Relaxed structures: amorphous Ge21Sn15Te53Se11

A learned potential made each cell by melting and quenching, and DFT then relaxed it at 0 K.

A cell of the glass, with its volume free (21 Ge, 11 Se, 15 Sn and 53 Te atoms), relaxed in r2SCAN+rVV10:
100
Lattice="14.8581 0 0 0 14.8581 0 0 0 14.8581" pbc="T T T"
Sn 2.687 10.241 0.097
Ge 7.806 0.789 0.198
Se 9.993 1.619 0.393
Te 13.288 13.107 0.558
Te 14.351 2.093 0.898
Te 8.308 8.732 0.933
Te 0.361 6.193 1.129
Te 2.715 13.205 1.382
Se 0.046 10.023 1.574
Se 9.62 12.57 1.651
Te 4.158 7.839 1.82
Sn 12.104 10.368 2.191
Se 6.572 0.652 2.254
Te 7.11 4.784 2.329
Se 11.327 4.628 2.412
Ge 0.463 3.954 2.566
Sn 11.501 14.326 2.596
Ge 0.27 12.486 2.684
Te 3.068 3.625 2.849
Sn 9.43 2.665 2.917
Ge 0.196 8.078 3.032
Se 5.999 11.335 3.09
Sn 7.673 13.328 3.104
Sn 2.554 0.852 3.2
Sn 9.207 6.723 3.283
Ge 4.008 12.527 3.606
Te 12.701 8.113 4.123
Te 14.778 0.38 4.291
Se 12.471 12.463 4.597
Ge 12.043 4.414 4.671
Te 6.526 7.704 4.734
Se 9.488 10.116 4.708
Te 2.18 8.461 4.84
Te 14.635 4.732 4.998
Te 2.214 11.313 5.117
Te 4.421 14.655 5.067
Te 11.342 2.043 5.417
Te 8.847 14.188 5.501
Ge 10.425 12.095 5.675
Te 7.137 3.248 6.018
Te 10.469 5.939 6.146
Ge 7.692 9.499 6.19
Te 3.252 5.851 6.592
Sn 14.33 9.157 6.63
Ge 14.485 14.531 6.848
Te 6.341 11.588 6.891
Te 2.524 2.869 7.302
Ge 9.631 3.516 7.273
Sn 6.309 6.012 7.315
Te 14.05 6.305 7.614
Ge 4.126 9.988 7.679
Te 14.818 12.121 7.882
Te 11.536 9.098 8.06
Te 1.731 0.227 8.275
Te 12.442 0.596 8.279
Te 10.621 11.728 8.298
Ge 6.681 2.252 8.401
Te 5.285 0.048 8.545
Ge 1.63 6.578 8.529
Te 8.312 8.376 8.481
Te 1.388 9.089 9.088
Te 9.001 1.27 9.232
Sn 11.793 4.657 9.357
Te 3.861 11.982 9.541
Te 5.615 8.378 9.59
Ge 3.408 3.412 9.696
Se 5.739 4.012 9.8
Te 8.983 5.203 9.85
Sn 6.698 11.321 9.857
Sn 14.646 1.844 10.132
Sn 13.051 13.135 10.07
Te 2.213 5.461 10.801
Ge 11.847 8.868 10.766
Te 6.846 14.482 10.851
Te 2.999 1.423 11.352
Ge 9.251 3.007 11.445
Te 12.747 6.53 11.388
Sn 3.281 9.686 11.478
Te 12.002 2.795 11.706
Te 13.668 10.61 11.711
Te 10.669 13.669 11.696
Te 9.373 9.224 11.837
Se 14.549 14.562 11.809
Te 1.662 11.814 12.734
Te 5.017 13.783 12.991
Ge 12.446 0.356 13.121
Te 5.985 6.259 13.096
Te 0.231 3.58 13.541
Se 1.92 8.101 13.461
Te 2.957 3.082 13.584
Te 5.394 10.465 13.606
Sn 11.383 11.261 13.552
Te 6.416 2.476 13.656
Te 9.943 5.1 13.888
Ge 9.916 7.729 13.953
Te 7.56 13.275 14.021
Ge 7.456 4.671 14.609
Te 12.277 8.374 14.732
Ge 2.942 6.25 14.796
Ge 5.927 8.225 14.783

A cell of the glass, with its volume free (21 Ge, 11 Se, 15 Sn and 53 Te atoms), relaxed in r2SCAN+rVV10:
100
Lattice="14.7824 0 0 0 14.7824 0 0 0 14.7824" pbc="T T T"
Se 8.083 5.709 0.204
Sn 4.268 10.265 0.239
Te 12.166 5.511 0.272
Ge 13.877 7.752 0.605
Te 12.118 12.928 0.609
Te 4.534 7.204 0.718
Se 9.262 12.138 0.653
Te 0.145 13.559 0.893
Se 0.961 5.943 0.96
Te 7.451 0.988 1.099
Te 3.397 1.325 1.72
Te 1.418 9.942 1.678
Sn 7.039 8.495 1.979
Ge 2.34 7.57 2.121
Te 9.888 8.441 2.144
Te 12.294 10.725 2.375
Te 14.185 1.011 2.469
Ge 1.235 3.094 2.672
Ge 7.822 12.699 2.708
Se 6.183 10.823 2.818
Ge 11.932 5.266 2.886
Te 5.259 4.67 2.98
Te 3.11 13.674 3.016
Te 9.654 4.186 3.494
Se 12.376 7.423 3.885
Se 13.678 3.991 3.997
Te 11.036 0.711 4.151
Te 6.26 6.872 4.321
Te 13.927 11.947 4.309
Te 6.626 2.707 4.465
Te 1.982 6.643 4.626
Te 9.697 11.596 4.708
Te 2.997 10.714 4.758
Sn 0.976 14.654 4.805
Te 2.629 2.363 5.126
Ge 11.774 13.191 5.187
Sn 9.402 6.507 5.297
Te 5.813 13.404 5.382
Sn 13.735 6.117 5.732
Te 9.217 1.017 6.219
Ge 1.898 8.804 6.168
Ge 8.245 13.33 6.192
Se 13.809 1.538 6.532
Te 6.926 9.456 6.498
Ge 6.343 3.594 6.929
Te 14.088 9.054 6.856
Se 11.573 5.586 7.086
Sn 4.623 11.067 7.118
Ge 1.086 2.727 7.192
Te 4.268 5.128 7.33
Te 1.208 13.011 7.342
Sn 4.131 0.135 7.638
Te 8.225 5.185 7.754
Te 11.81 13.064 7.818
Te 0.51 5.107 7.999
Te 10.403 8.745 8.122
Ge 13.962 14.49 8.147
Te 3.149 8.792 8.449
Ge 8.36 10.227 8.532
Te 6.463 1.613 8.621
Sn 12.461 3.491 8.634
Sn 5.994 7.155 8.637
Te 8.384 12.822 8.718
Te 2.174 1.709 9.324
Te 14.296 8.453 9.563
Te 4.919 12.75 9.671
Te 9.858 2.525 9.816
Sn 4.224 3.878 10.3
Se 7.079 9.61 10.432
Te 13.471 0.805 10.508
Te 14.436 11.212 10.513
Ge 11.515 8.497 10.593
Sn 10.667 14.549 10.644
Te 12.989 5.082 11.1
Te 9.543 6.321 11.207
Ge 0.303 3.375 11.332
Te 1.987 5.529 11.485
Te 1.133 13.692 11.517
Te 5.324 6.307 11.822
Te 10.843 10.861 11.823
Ge 3.333 12.306 11.82
Ge 10.719 3.948 11.949
Te 7.497 13.431 12.134
Ge 8.253 10.828 12.183
Te 4.241 1.519 12.317
Te 3.038 9.734 12.309
Se 7.596 3.041 12.531
Ge 7.557 5.456 12.647
Se 13.995 8.184 12.998
Sn 0.333 10.561 13.314
Te 11.019 0.598 13.507
Te 7.045 9.148 13.808
Sn 2.029 0.466 13.929
Te 0.275 2.847 14.039
Ge 2.485 4.614 14.034
Te 4.266 13.192 14.146
Ge 8.767 14.185 14.278
Sn 5.602 2.914 14.46
Ge 10.01 7.299 14.461
Sn 9.542 3.155 14.607

A cell of the glass, with its volume free (21 Ge, 11 Se, 15 Sn and 53 Te atoms), relaxed in r2SCAN+rVV10:
100
Lattice="14.9423 0 0 0 14.9423 0 0 0 14.9423" pbc="T T T"
Te 2.34 2.23 0.057
Te 10.33 0.319 0.152
Te 9.989 11.047 0.18
Se 6.904 2.753 0.645
Te 13.684 9.568 0.712
Se 13.55 5.571 0.92
Se 2.328 11.051 0.933
Te 2.121 14.491 0.87
Ge 7.231 7.803 1.047
Se 6.311 9.996 1.156
Ge 4.421 0.997 1.362
Te 13.386 13.664 1.7
Ge 12.095 11.386 1.821
Se 9.381 7.997 2.15
Te 5.666 6.32 2.413
Ge 0.871 9.795 2.37
Te 7.101 13.859 2.358
Te 1.707 7.303 2.534
Te 14.845 1.806 2.922
Sn 8.388 10.751 3.005
Sn 2.881 4.254 3.25
Sn 4.8 9.124 3.329
Te 11.252 14.553 3.435
Se 11.515 3.739 3.619
Sn 13.418 5.777 3.699
Te 5.091 12.47 3.672
Ge 1.75 14.823 3.655
Te 3.944 1.604 3.973
Ge 8.46 7.06 4.278
Te 11.62 10.605 4.318
Te 0.664 11.118 4.505
Te 0.469 3.756 4.911
Te 7.721 4.436 4.885
Sn 12.818 1.649 5.079
Te 7.017 9.046 5.321
Te 4.124 5.787 5.411
Ge 12.001 13.003 5.412
Ge 10.275 4.562 5.541
Te 7.908 12.977 5.505
Sn 14.867 8.465 5.639
Te 7.937 1.646 5.664
Te 10.701 7.11 5.798
Te 14.295 13.771 6.305
Ge 5.729 14.909 6.506
Te 2.512 8.687 7.055
Te 10.162 13.658 7.139
Te 14.297 5.632 7.537
Te 3.42 1.367 7.698
Te 13.4 9.786 7.722
Sn 6.684 11.305 7.729
Te 2.918 13.513 7.66
Te 11.021 3.436 7.754
Te 3.584 4.707 7.938
Sn 7.156 6.528 8.082
Ge 8.903 1.78 8.154
Ge 1.645 6.526 8.359
Sn 12.618 0.243 8.515
Te 9.237 10.199 8.663
Te 6.987 3.655 8.964
Te 6.723 14.095 9.025
Te 0.163 1.71 9.195
Sn 1.116 10.229 9.206
Sn 13.151 7.498 9.596
Ge 4.371 13.194 9.813
Te 9.506 6.751 9.892
Te 12.905 12.617 9.989
Te 5.162 7.394 10.096
Te 4.477 10.625 10.208
Ge 4.527 1.811 10.264
Sn 0.755 13.772 10.647
Te 1.079 7.639 10.688
Te 2.58 3.621 10.919
Ge 9.622 10.908 11.1
Te 11.39 1.419 11.244
Te 8.645 4.209 11.155
Ge 13.899 2.029 11.476
Te 12.067 10.043 11.724
Se 9.243 13.238 11.659
Te 3.539 14.635 11.817
Te 7.819 1.441 12.049
Ge 9.023 7.761 12.285
Se 0.848 11.355 12.45
Se 14.164 4.126 12.49
Ge 4.991 6.729 12.547
Se 7.952 9.867 12.451
Sn 12.221 13.859 12.541
Se 14.733 0.23 12.862
Sn 3.554 11.165 13.006
Te 4.165 4.236 13.113
Te 11.351 7.809 13.398
Ge 5.647 1.489 13.802
Te 7.403 6.27 13.762
Te 3.563 8.33 14.01
Ge 8.986 13.264 14.086
Te 10.397 4.367 14.198
Ge 8.839 2.307 14.3
Te 6.422 13.559 14.557
Sn 13.067 3.126 14.72
Ge 0.224 11.847 14.764
Te 0.941 6.65 14.909

A cell of the glass, with its volume free (21 Ge, 11 Se, 15 Sn and 53 Te atoms), relaxed in r2SCAN+rVV10:
100
Lattice="14.7968 0 0 0 14.7968 0 0 0 14.7968" pbc="T T T"
Te 8.683 14.575 0.383
Te 1.381 4.144 0.536
Sn 12.938 13.889 0.506
Sn 10.88 4.26 1.111
Te 4.742 1.27 1.158
Ge 14.259 2.52 1.227
Ge 7.335 1.775 1.354
Te 3.659 7.216 1.543
Te 6.412 7.853 1.839
Sn 3.609 10.632 1.802
Se 0.275 0.403 2.037
Te 0.456 7.937 2.015
Ge 12.167 9.387 2.012
Ge 7.521 5.516 2.097
Te 13.865 11.506 2.099
Te 9.71 10.693 2.155
Te 6.208 11.959 2.29
Ge 3.853 3.513 2.503
Te 11.115 0.613 2.883
Te 9.81 6.27 3.08
Te 13.122 3.776 3.236
Sn 0.899 5.426 3.45
Te 2.307 12.838 3.534
Sn 10.541 12.823 3.819
Te 8.153 2.201 3.851
Ge 8.58 8.809 3.944
Sn 4.943 14.222 3.884
Te 6.192 4.188 3.983
Ge 13.581 0.685 4.172
Ge 13.894 8.861 4.226
Se 4.256 9.269 4.167
Te 2.344 2.256 4.538
Te 13.145 12.678 4.944
Ge 3.153 11.033 5.242
Se 14.016 6.64 5.549
Sn 6.959 10.823 5.578
Te 8.473 13.407 5.56
Te 10.504 9.214 5.706
Se 3.121 6.215 5.928
Te 0.994 10.018 6.363
Ge 3.006 3.795 6.522
Te 10.898 4.821 6.487
Te 4.793 12.521 6.629
Te 7.282 6.703 6.683
Ge 1.15 7.397 6.725
Te 8.924 2.599 7.197
Se 5.233 3.415 7.152
Te 12.047 14.31 7.268
Sn 14.447 1.881 7.685
Te 0.956 13.897 7.701
Sn 9.92 12.021 7.845
Ge 9.287 8.144 7.9
Te 6.856 0.542 8.086
Te 12.704 10.116 8.196
Ge 8.881 5.143 8.326
Te 7.625 10.222 8.425
Te 12.775 4.517 8.505
Se 1.881 3.3 8.555
Sn 4.947 6.445 8.585
Te 4.356 9.358 8.834
Ge 13.507 12.636 9.061
Te 0.683 6.935 9.226
Sn 4.337 1.935 9.305
Sn 11.148 1.982 9.496
Ge 8.369 13.698 9.474
Te 2.715 13.85 9.812
Ge 2.2 8.837 10.141
Se 13.809 1.125 10.32
Ge 13.272 9.297 10.685
Te 0.705 10.972 10.661
Te 6.241 12.686 10.817
Te 11.419 11.339 10.879
Te 7.016 5.961 10.956
Sn 11.863 6.059 11.301
Te 9.263 7.936 11.263
Te 9.587 0.059 11.45
Te 4.872 3.862 11.476
Se 14.719 4.703 11.554
Te 7.431 2.064 11.72
Te 10.356 3.661 11.723
Te 5.373 0.156 12.211
Ge 14.482 2.476 12.172
Ge 1.573 14.229 12.318
Te 2.382 8.142 12.653
Se 14.2 13.368 12.814
Te 4.867 9.647 12.934
Se 1.787 1.694 13.029
Ge 6.111 7.312 13.103
Te 7.524 11.202 13.06
Sn 0.729 10.929 13.67
Te 11.077 11.861 13.654
Te 3.121 12.655 13.74
Sn 14.684 6.31 13.904
Te 12.546 2.178 14.003
Te 8.518 7.945 14.012
Te 11.851 9.137 14.109
Te 4.414 5.496 14.159
Se 11.996 6.134 14.269
Ge 6.404 13.222 14.624
Te 7.856 3.995 14.734

A cell of the glass, with its volume free (21 Ge, 11 Se, 15 Sn and 53 Te atoms), relaxed in r2SCAN+rVV10:
100
Lattice="14.9239 0 0 0 14.9239 0 0 0 14.9239" pbc="T T T"
Te 3.42 0.379 -0.001
Te 3.4 5.973 0.017
Ge 11.047 1.522 0.237
Ge 3.583 8.554 0.18
Sn 14.005 14.123 0.221
Te 9.669 8.723 0.372
Te 14.914 2.74 1.108
Sn 2.526 12.245 1.137
Se 6.593 12.939 1.145
Sn 10.097 12.286 1.234
Se 7.166 1.782 1.433
Te 10.885 3.897 1.366
Se 5.602 8.963 1.431
Ge 5.477 0.008 1.586
Te 1.548 9.433 1.592
Se 7.005 5.633 1.93
Te 11.593 14.744 2.167
Te 12.402 7.271 2.447
Sn 1.914 0.927 2.528
Ge 6.214 3.585 2.74
Se 3.855 3.403 2.758
Se 1.2 5.88 2.926
Te 0.45 13.305 2.864
Sn 4.989 11.674 2.965
Te 12.989 3.194 3.099
Te 8.509 9.007 3.136
Te 12.001 11.373 3.402
Sn 9.177 1.557 3.761
Sn 4.154 6.612 3.785
Ge 11.035 8.996 3.827
Te 4.434 14.579 3.931
Ge 0.084 7.871 4.026
Ge 8.219 6.257 4.06
Se 8.395 13.823 4.174
Te 2.795 9.188 4.55
Sn 11.914 5.759 4.925
Ge 1.085 4.809 5.038
Te 0.809 2.181 5.131
Ge 10.789 13.487 5.06
Te 7.085 3.293 5.153
Sn 4.065 2.54 5.397
Se 6.414 7.083 5.611
Te 5.902 11.251 5.964
Se 14.41 6.282 6.063
Se 11.206 8.217 6.057
Sn 8.009 9.17 6.294
Te 2.265 12.969 6.288
Te 3.276 5.294 6.372
Ge 7.51 13.268 6.41
Se 14.502 9.967 6.649
Te 9.9 1.128 6.835
Te 9.814 12.046 7.227
Te 3.369 8.964 7.341
Te 6.13 0.423 7.441
Ge 12.685 11.341 7.455
Te 13.521 13.948 7.509
Ge 1.596 10.783 7.578
Te 13.411 3.236 7.896
Te 10.66 3.775 7.989
Sn 4.035 13.68 8.332
Ge 10.986 14.287 8.538
Te 2.666 2.444 8.661
Te 7.419 4.514 8.75
Te 11.175 6.583 8.869
Te 7.461 8.862 9.137
Ge 8.633 6.638 9.601
Te 14.801 7.457 9.84
Te 5.538 11.847 9.777
Te 2.304 0.111 10.135
Te 4.137 6.216 10.116
Te 1.619 11.3 10.147
Te 12.351 11.023 10.161
Ge 7.174 13.943 10.3
Sn 8.851 2.53 10.381
Sn 14.293 13.526 10.358
Te 14.158 3.64 10.513
Sn 3.813 3.614 10.94
Te 11.92 0.708 11.031
Ge 14.509 9.797 10.955
Ge 2.197 7.496 11.333
Te 9.031 12.21 11.276
Sn 12.619 5.98 11.429
Ge 8.957 6.498 12.017
Te 6.153 2.551 12.209
Te 10.206 4.231 12.416
Te 10.692 8.368 12.459
Ge 10.526 13.916 12.491
Te 5.677 14.759 12.471
Te 3.921 9.596 12.719
Te 1.861 3.223 12.926
Te 6.446 10.829 12.935
Ge 1.552 5.837 13.087
Te 6.659 6.607 13.155
Te 13.094 1.809 13.483
Te 1.059 12.382 13.515
Te 14.905 9.647 13.616
Te 12.024 12.218 13.815
Te 8.971 0.534 13.906
Te 14.078 6.39 13.967
Ge 7.17 8.825 14.444

A cell of the glass, with its volume free (21 Ge, 11 Se, 15 Sn and 53 Te atoms), relaxed in r2SCAN+rVV10:
100
Lattice="14.766 0 0 0 14.766 0 0 0 14.766" pbc="T T T"
Te 11.296 11.713 0.124
Te 11.012 6.241 0.24
Te 3.328 8.275 0.201
Sn 8.176 6.33 0.33
Te 0.368 11.048 0.304
Te 6.314 12.978 0.306
Ge 10.004 14.028 0.267
Te 1.561 4.093 0.864
Te 1.437 0.225 1.136
Ge 5.311 9.478 1.55
Se 9.058 2.893 1.655
Sn 3.97 5.698 1.652
Te 14.236 7.437 1.96
Te 4.339 11.982 2.234
Ge 11.1 10.015 2.36
Sn 8.401 13.567 2.442
Ge 12.041 6.056 2.6
Te 13.788 14.741 2.67
Te 5.333 2.706 2.793
Se 7.388 6.323 2.862
Ge 7.601 3.992 3.216
Te 8.686 10.912 3.277
Te 3.155 14.527 3.251
Te 12.766 3.69 3.464
Ge 10.414 2.515 3.578
Te 1.682 6.569 3.606
Ge 2.35 9.239 3.62
Sn 0.289 12.307 3.667
Te 10.818 14.727 4.06
Te 5.036 8.745 4.153
Te 10.599 7.388 4.364
Ge 5.91 11.482 4.447
Te 12.394 11.102 4.531
Te 6.68 14.54 4.494
Te 1.523 2.585 4.724
Ge 4.063 3.344 4.997
Ge 13.094 8.533 5.136
Se 8.88 3.473 5.22
Se 4.187 5.641 5.413
Te 1.184 9.184 6.156
Se 0.271 13.354 6.265
Sn 2.564 0.223 6.365
Sn 11.458 5.401 6.476
Ge 9.588 0.567 6.637
Te 0.439 4.37 6.672
Te 4.286 12.284 6.738
Te 7.917 13.228 6.666
Se 5.095 2.098 6.751
Te 8.385 9.024 6.934
Ge 7.453 6.394 7.01
Ge 1.719 11.595 7.012
Te 13.04 1.722 7.129
Se 12.448 7.891 7.516
Te 4.623 9.505 7.741
Te 11.712 14.086 7.723
Sn 2.808 5.715 7.826
Se 9.466 5.714 8.338
Ge 3.558 3.043 8.443
Se 1.869 1.328 8.688
Ge 10.242 8.293 8.717
Te 11.368 10.84 8.868
Te 8.602 1.831 9.16
Te 5.899 6.827 9.327
Se 0.082 5.856 9.36
Ge 7.007 9.567 9.36
Sn 0.155 8.548 9.49
Te 6.365 0.246 9.6
Te 1.58 11.931 9.614
Te 9.019 12.133 9.581
Te 12.428 2.68 9.667
Ge 3.486 10.169 10.049
Sn 10.735 0.165 10.506
Sn 12.296 5.92 10.523
Te 4.846 2.37 10.674
Sn 0.476 3.304 10.665
Sn 7.169 4.541 10.884
Se 2.48 8.274 11.018
Te 9.055 8.706 11.361
Ge 11.556 10.716 11.613
Te 5.345 11.065 11.645
Te 13.447 12.845 11.692
Te 13.173 8.488 11.923
Sn 3.258 14.335 11.889
Te 3.025 4.773 11.962
Te 9.489 6.086 12.098
Ge 0.461 10.727 12.313
Te 0.774 1.008 12.646
Te 10.17 2.59 12.729
Sn 5.301 8.096 12.733
Te 13.466 4.439 12.802
Te 8.285 13.935 12.994
Te 7.482 1.881 13.382
Te 2.803 11.782 13.512
Ge 2.583 2.736 13.626
Sn 0.836 6.272 13.727
Te 5.979 4.987 13.765
Te 4.426 0.932 14.287
Ge 13.573 13.243 14.485
Te 7.505 9.082 14.645
Te 11.733 1.258 14.675
